Relaxed structures from a DFT study of these cases:
- MoCl5 adsorbed on a full inhibitor layer of butanal (bound by butanal → C4H7O* + ½ H2; 5.9 per nm²) on bare Mo(110)
- the reaction MoCl5 → MoCl4* + Cl* at a full inhibitor layer of butanal (bound by butanal → C4H7O* + ½ H2; 5.9 per nm²) on bare Mo(110)
- the reaction MoCl5 → MoCl5* (between the inhibitors) at a full inhibitor layer of butanal (bound by butanal → C4H7O* + ½ H2; 5.9 per nm²) on bare Mo(110)
- the reaction [C4H7O]* + MoCl5 → Cl* + [C4H7O]MoCl4* at a full inhibitor layer of butanal (bound by butanal → C4H7O* + ½ H2; 5.9 per nm²) on bare Mo(110)
- MoCl5 adsorbed on a full inhibitor layer of butanal (bound by butanal → C4H7O* + ½ H2; 5.9 per nm²), less one molecule per cell, on bare Mo(110)
- the reaction [C4H7O]* + MoCl5 → Cl* + [C4H7O]MoCl4* at a full inhibitor layer of butanal (bound by butanal → C4H7O* + ½ H2; 5.9 per nm²), less one molecule per cell, on bare Mo(110)
- the reaction MoCl5 → MoCl5* (between the inhibitors) at a full inhibitor layer of butanal (bound by butanal → C4H7O* + ½ H2; 5.9 per nm²), less one molecule per cell, on bare Mo(110)
- the reaction MoCl5 → MoCl4* + Cl* at a full inhibitor layer of butanal (bound by butanal → C4H7O* + ½ H2; 5.9 per nm²), less one molecule per cell, on bare Mo(110)

They can include metastable forms and reference structures, such as a clean host or a free molecule. Learned potentials proposed many of the starting structures, and made any amorphous part.

A slab (C32Cl5H56Mo89O8, net moment 1.9 μB), relaxed in r2SCAN+rVV10 with the first 44 atoms held:
190
Lattice="12.9631 0 0 -6.1003 11.8623 0 0 0 30" pbc="T T F"
Mo 6.482 0 6
Mo 9.15 0.539 6
Mo 11.819 1.078 6
Mo 1.525 1.618 6
Mo 4.194 2.157 6
Mo 6.863 2.696 6
Mo 9.532 3.235 6
Mo -0.762 3.774 6
Mo 1.906 4.314 6
Mo 4.575 4.853 6
Mo 7.244 5.392 6
Mo -3.05 5.931 6
Mo -0.381 6.47 6
Mo 2.288 7.01 6
Mo 4.957 7.549 6
Mo 7.625 8.088 6
Mo -2.669 8.627 6
Mo 0 9.166 6
Mo 2.669 9.706 6
Mo 5.338 10.245 6
Mo -4.957 10.784 6
Mo -2.288 11.323 6
Mo 0 0 8.223
Mo 2.669 0.539 8.223
Mo 5.338 1.078 8.223
Mo 8.007 1.618 8.223
Mo 10.676 2.157 8.223
Mo 0.381 2.696 8.223
Mo 3.05 3.235 8.223
Mo 5.719 3.774 8.223
Mo 8.388 4.314 8.223
Mo -1.906 4.853 8.223
Mo 0.763 5.392 8.223
Mo 3.431 5.931 8.223
Mo 6.1 6.47 8.223
Mo 8.769 7.01 8.223
Mo -1.525 7.549 8.223
Mo 1.144 8.088 8.223
Mo 3.813 8.627 8.223
Mo 6.482 9.166 8.223
Mo -3.813 9.706 8.223
Mo -1.144 10.245 8.223
Mo 1.525 10.784 8.223
Mo 4.194 11.323 8.223
Mo 1.52 1.59 10.439
Mo 4.178 2.17 10.43
Mo 9.54 3.226 10.383
Mo 9.897 5.911 10.414
Mo 2.295 7.029 10.436
Mo -2.647 8.615 10.439
Mo 0.004 9.191 10.4
Mo -4.96 10.768 10.416
Mo 6.471 0.002 10.454
Mo 9.13 0.52 10.489
Mo 11.822 1.067 10.462
Mo 6.868 2.689 10.504
Mo -0.75 3.769 10.47
Mo 1.901 4.309 10.477
Mo 4.603 4.855 10.495
Mo 7.247 5.387 10.497
Mo -0.375 6.462 10.473
Mo 4.963 7.554 10.498
Mo 7.636 8.094 10.463
Mo 2.678 9.726 10.468
Mo 5.324 10.232 10.463
Mo -2.305 11.325 10.451
Mo 10.634 2.147 12.522
Mo -1.507 7.532 12.509
Mo -0.018 0.08 12.617
Mo 2.668 0.534 12.557
Mo 7.957 1.758 12.627
Mo 2.968 3.155 12.584
Mo -1.916 4.764 12.621
Mo 3.421 5.945 12.608
Mo 8.822 6.991 12.626
Mo 1.14 8.041 12.596
Mo 6.554 9.101 12.646
Mo -1.152 10.203 12.568
Mo 5.276 1.09 12.686
Mo 5.574 3.812 12.719
Mo 8.522 4.31 12.673
Mo 0.773 5.447 12.685
Mo 6.271 6.54 12.722
Mo 3.757 8.577 12.719
Mo -3.819 9.642 12.684
Mo 1.519 10.735 12.672
Mo 4.241 11.362 12.738
Mo 0.411 2.675 12.766
O 7.019 0.467 14.036
O 3.872 4.355 14.038
O -0.366 4.346 14.11
O 10.454 0.933 14.28
O 6.319 5.084 14.266
O 3.618 7.2 14.318
O -3.824 8.326 14.327
O 3.019 10.512 14.256
C 11.656 0.299 14.541
H -0.665 10.482 14.465
C -1.219 11.5 14.531
C -0.134 1.182 14.623
C 7.626 4.741 14.636
C 1.183 6.983 14.601
C 2.395 7.78 14.593
C 7.957 9.007 14.592
C 5.841 0.673 14.74
H -0.563 2.199 14.715
H 6.834 2.845 14.695
C 7.835 3.301 14.692
C 6.728 8.213 14.721
H 1.436 5.915 14.79
H -3.322 11.265 14.906
H 7.012 7.181 14.968
H -0.017 8.583 15.338
H 2.474 8.578 15.325
H 5.059 9.467 15.316
H -4.861 9.806 15.316
H 5.491 11.398 15.314
C 3.743 4.438 15.416
H -2.422 5.005 15.426
H 8.05 5.387 15.404
H -0.841 7.045 15.359
C -0.454 4.395 15.494
C -2.391 11.428 15.478
H 5.899 1.324 15.609
H 8.755 1.611 15.611
H 3.386 2.423 15.605
C 0.126 7.522 15.561
C 2.942 10.797 15.595
H 9.723 3.044 15.72
C 0.735 0.931 15.846
H 1.632 1.546 15.775
C 8.695 2.685 15.783
H 3.899 5.435 15.808
C 5.716 8.714 15.756
H 0.917 10.379 15.846
H -5.027 11.755 15.844
H 3.595 0.529 15.977
H 0.475 4.137 15.996
H 5.068 7.881 16.021
H 3.876 11.095 16.05
C 3.453 3.367 16.143
C -1.592 4.737 16.087
H -2.222 9.341 16.053
C 1.838 10.686 16.332
C -2.255 10.325 16.525
H 6.811 10.24 16.897
C 0.53 7.36 17.021
C 6.353 9.258 17.032
H -1.343 10.464 17.112
C 0.008 1.215 17.161
H -0.32 2.255 17.217
H 7.077 2.593 17.228
C 8.118 2.926 17.176
H 1.47 7.873 17.226
H -3.102 10.34 17.216
H 12.084 0.587 17.272
H 0.685 6.311 17.278
Cl 6.115 5.763 17.444
H 9.265 5.962 17.423
H 7.128 8.58 17.4
H 8.123 3.976 17.465
C 3.217 3.378 17.615
C -1.847 4.834 17.555
H -2.257 6.974 17.555
H -0.228 7.766 17.694
H 2.187 3.05 17.809
H 5.6 9.342 17.815
C 1.764 10.975 17.798
H 8.677 2.368 17.93
H 10.594 3.93 17.89
C -2.716 6.045 17.897
H 9.656 0.33 17.994
H 0.657 1.016 18.017
H 4.156 1.442 17.968
H 3.291 4.401 17.995
H 1.04 11.788 17.951
H -0.901 4.862 18.104
H 5.197 2.834 18.317
H 1.327 10.104 18.301
C 4.174 2.458 18.375
H 3.775 10.482 18.424
C 3.084 11.326 18.466
Cl 3.674 7.498 18.666
H -2.888 6.112 18.971
H 3.903 2.401 19.429
H 2.924 11.569 19.516
Mo 5.576 6.321 19.6
Cl 7.443 5.08 20.331
Cl 6.35 8.231 20.511
Cl 4.16 5.065 20.826

A slab (C32Cl5H56Mo89O8, net moment 1.9 μB), relaxed in r2SCAN+rVV10 with the first 44 atoms held:
190
Lattice="12.9631 0 0 -6.1003 11.8623 0 0 0 30" pbc="T T F"
Mo 6.482 0 6
Mo 9.15 0.539 6
Mo 11.819 1.078 6
Mo 1.525 1.618 6
Mo 4.194 2.157 6
Mo 6.863 2.696 6
Mo 9.532 3.235 6
Mo -0.762 3.774 6
Mo 1.906 4.314 6
Mo 4.575 4.853 6
Mo 7.244 5.392 6
Mo -3.05 5.931 6
Mo -0.381 6.47 6
Mo 2.288 7.01 6
Mo 4.957 7.549 6
Mo 7.625 8.088 6
Mo -2.669 8.627 6
Mo 0 9.166 6
Mo 2.669 9.706 6
Mo 5.338 10.245 6
Mo -4.957 10.784 6
Mo -2.288 11.323 6
Mo 0 0 8.223
Mo 2.669 0.539 8.223
Mo 5.338 1.078 8.223
Mo 8.007 1.618 8.223
Mo 10.676 2.157 8.223
Mo 0.381 2.696 8.223
Mo 3.05 3.235 8.223
Mo 5.719 3.774 8.223
Mo 8.388 4.314 8.223
Mo -1.906 4.853 8.223
Mo 0.763 5.392 8.223
Mo 3.431 5.931 8.223
Mo 6.1 6.47 8.223
Mo 8.769 7.01 8.223
Mo -1.525 7.549 8.223
Mo 1.144 8.088 8.223
Mo 3.813 8.627 8.223
Mo 6.482 9.166 8.223
Mo -3.813 9.706 8.223
Mo -1.144 10.245 8.223
Mo 1.525 10.784 8.223
Mo 4.194 11.323 8.223
Mo 1.521 1.589 10.439
Mo 4.176 2.169 10.431
Mo 9.54 3.227 10.383
Mo 9.897 5.909 10.414
Mo 2.296 7.028 10.436
Mo -2.648 8.615 10.439
Mo 0.004 9.19 10.399
Mo -4.959 10.767 10.415
Mo 6.47 0.002 10.453
Mo 9.13 0.519 10.49
Mo 11.822 1.066 10.462
Mo 6.87 2.69 10.5
Mo -0.751 3.767 10.472
Mo 1.901 4.31 10.479
Mo 4.604 4.854 10.493
Mo 7.247 5.389 10.499
Mo -0.375 6.461 10.472
Mo 4.961 7.556 10.496
Mo 7.635 8.094 10.464
Mo 2.678 9.725 10.467
Mo 5.324 10.232 10.461
Mo -2.305 11.325 10.45
Mo 10.631 2.143 12.523
Mo -1.509 7.53 12.509
Mo -0.014 0.08 12.614
Mo 2.672 0.532 12.56
Mo 7.954 1.753 12.623
Mo 2.967 3.16 12.583
Mo -1.917 4.761 12.622
Mo 3.424 5.95 12.61
Mo 8.829 6.991 12.624
Mo 1.137 8.044 12.588
Mo 6.555 9.098 12.646
Mo -1.15 10.205 12.564
Mo 5.279 1.095 12.681
Mo 5.574 3.811 12.715
Mo 8.52 4.307 12.673
Mo 0.769 5.446 12.685
Mo 6.268 6.54 12.719
Mo 3.759 8.574 12.716
Mo -3.82 9.643 12.682
Mo 1.518 10.736 12.675
Mo 4.235 11.363 12.735
Mo 0.41 2.672 12.766
O 7.023 0.463 14.041
O 3.879 4.359 14.035
O -0.371 4.342 14.111
O 10.456 0.925 14.28
O 6.331 5.077 14.259
O 3.59 7.209 14.324
O -3.82 8.326 14.325
O 3.019 10.506 14.256
C 11.657 0.291 14.539
H -0.677 10.486 14.464
C -1.224 11.508 14.524
C -0.132 1.17 14.625
C 7.633 4.729 14.644
C 1.159 6.985 14.598
C 2.366 7.781 14.601
C 7.958 9.003 14.59
C 5.84 0.676 14.735
H -0.557 2.19 14.714
H 6.837 2.836 14.696
C 7.836 3.292 14.701
C 6.734 8.202 14.718
H 1.411 5.916 14.783
H -3.333 11.3 14.891
H 7.024 7.172 14.966
H -0.878 7.035 15.324
H -0.068 8.581 15.295
H 2.44 8.583 15.327
H 5.051 9.443 15.3
H -4.863 9.803 15.314
H 5.492 11.384 15.306
C 3.757 4.447 15.414
H -2.423 4.983 15.447
H 8.058 5.38 15.408
C -0.45 4.384 15.496
C 0.082 7.524 15.536
C -2.4 11.449 15.466
H 5.894 1.328 15.603
H 8.762 1.598 15.606
H 3.306 2.451 15.593
C 2.942 10.788 15.596
H 9.723 3.035 15.732
C 5.714 8.699 15.746
H 1.628 1.526 15.79
C 8.696 2.67 15.788
H 3.954 5.436 15.809
H 0.913 10.383 15.839
C 0.729 0.916 15.853
H -5.039 11.738 15.855
H 3.6 0.551 15.966
H 0.484 4.127 15.991
H 5.072 7.861 16.012
H -2.268 9.358 16.039
C 3.414 3.389 16.136
C -1.586 4.714 16.099
H 3.878 11.077 16.053
C 1.835 10.683 16.329
C -2.283 10.342 16.511
H 6.792 10.238 16.884
C 0.46 7.39 17.005
C 6.338 9.254 17.023
H -1.366 10.465 17.096
C -0.005 1.206 17.164
H -0.326 2.248 17.216
H 7.075 2.552 17.227
C 8.113 2.893 17.181
H 1.393 7.912 17.215
H -3.126 10.372 17.205
H 12.066 0.584 17.27
H 0.617 6.347 17.285
H 7.113 8.584 17.403
H 8.11 3.94 17.481
Cl 6.157 5.763 17.474
H 9.265 5.89 17.466
C 3.186 3.403 17.609
C -1.832 4.784 17.57
H -2.272 6.916 17.627
H -0.312 7.806 17.655
H 2.149 3.099 17.809
H 5.577 9.342 17.798
C 1.755 10.968 17.795
H 8.675 2.33 17.93
H 10.627 3.865 17.891
C -2.718 5.972 17.943
H 1.043 11.793 17.945
H 9.668 0.29 18.009
H 0.638 1.004 18.024
H 4.069 1.442 17.972
H 3.284 4.424 17.988
H -0.883 4.816 18.113
H 5.157 2.805 18.286
H 1.299 10.103 18.292
C 4.125 2.462 18.365
H 3.75 10.438 18.438
Cl 3.618 7.445 18.544
C 3.075 11.295 18.475
H -2.892 6.01 19.018
H 3.869 2.427 19.424
H 2.911 11.539 19.525
Mo 5.517 6.356 19.595
Cl 7.391 5.206 20.433
Cl 6.167 8.315 20.501
Cl 4.09 5.089 20.796

A slab (C32Cl5H56Mo89O8, net moment 2.4 μB), relaxed in r2SCAN+rVV10 with the first 44 atoms held:
190
Lattice="12.9631 0 0 -6.1003 11.8623 0 0 0 30" pbc="T T F"
Mo 6.482 0 6
Mo 9.15 0.539 6
Mo 11.819 1.078 6
Mo 1.525 1.618 6
Mo 4.194 2.157 6
Mo 6.863 2.696 6
Mo 9.532 3.235 6
Mo -0.762 3.774 6
Mo 1.906 4.314 6
Mo 4.575 4.853 6
Mo 7.244 5.392 6
Mo -3.05 5.931 6
Mo -0.381 6.47 6
Mo 2.288 7.01 6
Mo 4.957 7.549 6
Mo 7.625 8.088 6
Mo -2.669 8.627 6
Mo 0 9.166 6
Mo 2.669 9.706 6
Mo 5.338 10.245 6
Mo -4.957 10.784 6
Mo -2.288 11.323 6
Mo 0 0 8.223
Mo 2.669 0.539 8.223
Mo 5.338 1.078 8.223
Mo 8.007 1.618 8.223
Mo 10.676 2.157 8.223
Mo 0.381 2.696 8.223
Mo 3.05 3.235 8.223
Mo 5.719 3.774 8.223
Mo 8.388 4.314 8.223
Mo -1.906 4.853 8.223
Mo 0.763 5.392 8.223
Mo 3.431 5.931 8.223
Mo 6.1 6.47 8.223
Mo 8.769 7.01 8.223
Mo -1.525 7.549 8.223
Mo 1.144 8.088 8.223
Mo 3.813 8.627 8.223
Mo 6.482 9.166 8.223
Mo -3.813 9.706 8.223
Mo -1.144 10.245 8.223
Mo 1.525 10.784 8.223
Mo 4.194 11.323 8.223
Mo 1.535 1.616 10.445
Mo 4.175 2.168 10.393
Mo 9.544 3.231 10.398
Mo 1.879 4.285 10.442
Mo 4.586 4.841 10.448
Mo 2.29 7.015 10.438
Mo 0 9.202 10.433
Mo 5.307 10.233 10.447
Mo -4.95 10.768 10.407
Mo -2.309 11.339 10.431
Mo 6.455 0 10.466
Mo 9.128 0.519 10.511
Mo 11.816 1.059 10.454
Mo 6.882 2.705 10.486
Mo -0.764 3.759 10.479
Mo 7.256 5.409 10.492
Mo 9.9 5.915 10.467
Mo -0.38 6.457 10.497
Mo 4.972 7.555 10.479
Mo 7.625 8.095 10.454
Mo -2.653 8.618 10.499
Mo 2.681 9.719 10.471
Mo 12.925 0.028 12.527
Mo 2.683 0.541 12.535
Mo 5.3 1.073 12.547
Mo 3.382 5.884 12.467
Mo 10.635 2.137 12.571
Mo 5.579 3.782 12.551
Mo -1.441 7.581 12.593
Mo 1.143 8.008 12.635
Mo 6.511 9.118 12.594
Mo -3.755 9.692 12.629
Mo 7.907 1.705 12.659
Mo 0.42 2.67 12.657
Mo 3.077 3.232 12.689
Mo 8.463 4.221 12.685
Mo -1.973 4.755 12.698
Mo 0.82 5.392 12.685
Mo 6.27 6.501 12.726
Mo 8.765 6.969 12.718
Mo 3.788 8.599 12.665
Mo -1.163 10.219 12.721
Mo 1.611 10.715 12.724
Mo 4.228 11.391 12.811
O 6.879 0.375 14.043
O -0.288 4.274 14.134
O -2.452 6.43 14.108
O 3.784 7.075 14.146
O 6.078 5 14.198
O -4.03 8.495 14.287
O 10.756 0.988 14.37
O 3.002 10.634 14.408
C -0.524 11.807 14.449
C 0.222 1.036 14.501
C 2.59 7.688 14.515
C 11.927 0.288 14.58
H 6.696 2.705 14.598
C 7.657 3.246 14.648
C 7.365 4.67 14.611
H 1.762 5.788 14.626
C 1.398 6.847 14.574
C 7.723 9.094 14.577
H -0.002 2.088 14.743
C 6.568 8.241 14.728
H 6.889 7.198 14.909
C -0.627 10.438 14.885
H -4.294 11.493 14.924
H 5.034 0.717 15.02
H 0.339 10.012 15.132
H 2.22 1.311 15.2
Cl 3.326 3.56 15.165
C 1.417 0.576 15.328
H 2.737 8.434 15.292
H 7.817 9.935 15.257
H 5.731 11.372 15.337
H 7.745 5.305 15.41
C -2.81 6.047 15.387
C -0.149 4.116 15.507
H 10.153 4.97 15.475
H 5.056 9.586 15.496
H 9.039 1.867 15.599
H -0.438 6.524 15.637
H 0.085 8.17 15.63
H -2.238 9.195 15.552
H 11.025 3.107 15.707
C 0.451 7.147 15.723
C 3.005 11.014 15.719
C 8.46 2.759 15.839
C 5.57 8.673 15.798
H -2.473 10.895 15.841
H 0.8 4.461 15.899
H 4.804 7.908 15.88
C -1.726 10.098 15.876
H 3.709 11.807 15.947
H 9.172 3.528 16.133
C -1.077 3.507 16.236
C -3.171 6.794 16.427
H -3.192 7.873 16.374
H 1.556 9.698 16.515
C 2.266 10.494 16.702
C 1.143 0.428 16.824
H 6.856 1.643 16.762
C 7.515 2.478 16.996
H -5.866 11.717 17.008
C 1.104 6.927 17.085
H 6.911 3.375 17.193
Cl 5.209 5.632 17.157
H 1.517 5.922 17.171
C 6.209 8.86 17.174
H 6.986 9.625 17.181
H 1.03 1.41 17.286
H 1.93 7.617 17.261
C -1.234 9.918 17.313
H -4.131 11.79 17.328
H -0.696 8.977 17.434
Cl 4.339 1.241 17.45
H 6.656 7.926 17.518
H -0.578 10.733 17.617
H 11.586 1.188 17.705
C -1.039 3.335 17.72
H 9.452 5.077 17.653
C 9.352 6.165 17.713
Mo 4.41 3.541 17.755
H 10.127 2.145 17.94
H 8.029 2.246 17.931
H 8.28 6.356 17.855
H 0.381 7.054 17.895
H 5.451 9.148 17.906
H -2.08 9.905 18.004
H -0.004 3.329 18.066
C 2.363 10.982 18.113
C 11.187 2.083 18.185
H -1.5 4.211 18.194
H 3.223 11.652 18.206
H 1.479 11.587 18.354
Cl 2.345 3.912 18.623
H -1.78 6.508 18.836
C -2.852 6.699 18.926
H 3.314 9.197 18.925
H -2.988 7.778 19.024
H 1.561 9.225 19.103
C 2.459 9.845 19.129
H 11.274 1.955 19.264
Cl 5.51 3.451 19.759
H 9.754 6.231 19.844
H 2.562 10.237 20.141

A slab (C32Cl5H56Mo89O8, net moment 2.6 μB), relaxed in r2SCAN+rVV10 with the first 44 atoms held:
190
Lattice="12.9631 0 0 -6.1003 11.8623 0 0 0 30" pbc="T T F"
Mo 6.482 0 6
Mo 9.15 0.539 6
Mo 11.819 1.078 6
Mo 1.525 1.618 6
Mo 4.194 2.157 6
Mo 6.863 2.696 6
Mo 9.532 3.235 6
Mo -0.762 3.774 6
Mo 1.906 4.314 6
Mo 4.575 4.853 6
Mo 7.244 5.392 6
Mo -3.05 5.931 6
Mo -0.381 6.47 6
Mo 2.288 7.01 6
Mo 4.957 7.549 6
Mo 7.625 8.088 6
Mo -2.669 8.627 6
Mo 0 9.166 6
Mo 2.669 9.706 6
Mo 5.338 10.245 6
Mo -4.957 10.784 6
Mo -2.288 11.323 6
Mo 0 0 8.223
Mo 2.669 0.539 8.223
Mo 5.338 1.078 8.223
Mo 8.007 1.618 8.223
Mo 10.676 2.157 8.223
Mo 0.381 2.696 8.223
Mo 3.05 3.235 8.223
Mo 5.719 3.774 8.223
Mo 8.388 4.314 8.223
Mo -1.906 4.853 8.223
Mo 0.763 5.392 8.223
Mo 3.431 5.931 8.223
Mo 6.1 6.47 8.223
Mo 8.769 7.01 8.223
Mo -1.525 7.549 8.223
Mo 1.144 8.088 8.223
Mo 3.813 8.627 8.223
Mo 6.482 9.166 8.223
Mo -3.813 9.706 8.223
Mo -1.144 10.245 8.223
Mo 1.525 10.784 8.223
Mo 4.194 11.323 8.223
Mo 11.815 1.066 10.425
Mo 9.539 3.219 10.408
Mo -0.74 3.778 10.431
Mo -3.042 5.92 10.445
Mo 4.957 7.564 10.42
Mo 0.012 9.189 10.44
Mo 5.322 10.233 10.437
Mo -4.953 10.769 10.411
Mo -2.304 11.33 10.435
Mo 9.121 0.523 10.498
Mo 1.527 1.635 10.469
Mo 4.196 2.164 10.451
Mo 6.867 2.676 10.508
Mo 1.89 4.303 10.486
Mo 4.598 4.836 10.462
Mo 7.231 5.401 10.471
Mo -0.366 6.475 10.473
Mo 2.306 7.009 10.459
Mo 7.631 8.098 10.455
Mo -2.667 8.631 10.451
Mo 2.652 9.714 10.508
Mo 0.376 11.854 10.489
Mo 10.694 2.25 12.507
Mo 3.484 5.994 12.481
Mo -0.029 0.064 12.598
Mo 2.726 0.492 12.554
Mo 5.365 1.041 12.641
Mo -1.937 4.828 12.614
Mo 8.847 7.026 12.566
Mo -1.542 7.532 12.582
Mo 6.578 9.105 12.6
Mo -1.187 10.131 12.61
Mo 7.925 1.731 12.731
Mo 0.34 2.6 12.67
Mo 3.037 3.319 12.724
Mo 5.598 3.804 12.666
Mo 8.433 4.247 12.657
Mo 0.759 5.353 12.725
Mo 6.15 6.572 12.682
Mo 3.85 8.672 12.699
Mo -3.753 9.757 12.71
Mo 4.263 11.336 12.656
Mo 1.124 7.918 12.763
Mo 1.5 10.818 12.789
O 6.688 5.005 14
O 10.345 0.975 14.166
O 1.357 3.672 14.17
O 3.854 7.198 14.241
O 3.259 10.304 14.203
O 6.944 0.552 14.279
C 11.524 0.274 14.44
O 4.322 3.734 14.38
C 2.564 7.645 14.511
C 7.116 7.812 14.529
Cl 0.258 9.551 14.469
C -0.223 1.077 14.58
C 7.915 4.722 14.636
H 1.97 5.678 14.64
Cl -2.288 6.359 14.597
H 8.09 7.262 14.557
C 7.561 9.248 14.561
Cl 3.761 1.046 14.697
H -0.556 2.125 14.732
C 1.491 6.671 14.676
O -4 9.3 14.713
C 8.103 3.304 14.808
H 7.128 2.841 14.944
H 2.555 8.435 15.25
H 5.282 11.372 15.199
H 7.05 9.888 15.282
H 8.238 5.46 15.359
H -4.86 11.622 15.438
C 1.181 3.662 15.547
H -0.836 4.124 15.451
H 4.251 5.476 15.499
Mo -2.654 10.592 15.452
C 3.265 10.652 15.531
C 6.609 0.749 15.603
C 4.395 4.399 15.561
C 0.656 0.638 15.734
H 10.061 3.394 15.693
H 2.846 11.634 15.703
H 6.153 1.719 15.767
H 6.157 6.323 15.788
C 6.425 7.377 15.832
H 1.4 1.403 15.932
H 9.258 1.863 15.909
C 9.087 2.938 15.902
H 5.483 7.913 15.914
C 0.782 6.843 16.017
H 2.094 3.447 16.091
C -0.002 3.885 16.111
H -0.105 6.219 16.068
H 0.415 7.859 16.136
H 4.203 8.961 16.33
C 3.755 9.926 16.534
H 1.06 10.798 16.546
C 4.64 3.798 16.727
C 0.656 11.796 16.65
H 4.727 2.716 16.764
Cl -1.991 8.765 16.804
C -0.107 0.31 17.021
H 8.28 7.152 16.961
H 6.461 11.12 17.049
H 11.938 0.899 17.1
H 2.066 5.49 17.142
H 2.633 7.152 17.104
C 7.3 7.628 17.059
C 1.738 6.53 17.165
H 7.493 8.691 17.22
C 8.573 3.376 17.275
H 8.504 4.462 17.361
H 7.576 2.969 17.456
H -2.094 5.019 17.46
Cl -2.887 11.767 17.529
C -0.3 3.801 17.573
H -0.809 2.848 17.753
H 0.513 0.494 17.897
H 4.549 5.594 17.868
C 4.766 4.532 18.022
H 6.82 7.232 17.958
C 3.744 10.384 17.959
C 6.477 0.391 18.056
H 5.654 1.11 18.06
H 9.233 3.021 18.072
H 0.631 3.75 18.147
C -1.211 4.914 18.095
H -0.718 5.883 18.122
H 1.274 6.722 18.135
H 3.061 11.233 18.068
H 4.737 10.761 18.228
H 7.358 0.931 18.427
H 5.808 4.478 18.367
H 2.389 8.864 18.731
H -0.767 10.51 18.663
H 2.81 4.054 18.839
H 4.095 8.442 18.854
C 3.381 9.266 18.934
C 0.075 11.105 19.012
C 3.862 3.95 19.109
H -1.554 4.682 19.104
H 0.942 10.449 19.106
H 4.059 2.885 19.249
H 3.401 9.626 19.963
H -0.163 11.486 20.006
H 4.018 4.454 20.064
